Relaxed structures from a DFT study of gaseous S(O)H2; name: dihydridooxosulfur

They can include metastable forms and fragments. An ion may have rearranged or come apart. Learned potentials proposed many of the starting structures.

The neutral form of S(O)H2 (2 H, 1 O and 1 S atoms, singlet), relaxed in ωB97X-D3(BJ):
4
pbc="F F F"
S -0.011 -0.327 0.336
O 1.399 -0.002 0.035
H -0.678 -0.519 -0.849
H -0.709 0.848 0.478

The cation of S(O)H2 (2 H, 1 O and 1 S atoms, charge +1, doublet), relaxed in ωB97X-D3(BJ):
4
pbc="F F F"
S 0.019 -0.276 0.281
O 1.367 0.165 -0.17
H -0.694 -0.703 -0.8
H -0.692 0.813 0.689

The anion of S(O)H2 (2 H, 1 O and 1 S atoms, charge -1, doublet), relaxed in ωB97X-D3(BJ):
4
pbc="F F F"
S -0.317 -1.05 -0.739
O 0.771 1.672 0.332
H -0.875 -1.409 0.427
H 0.421 0.787 -0.02
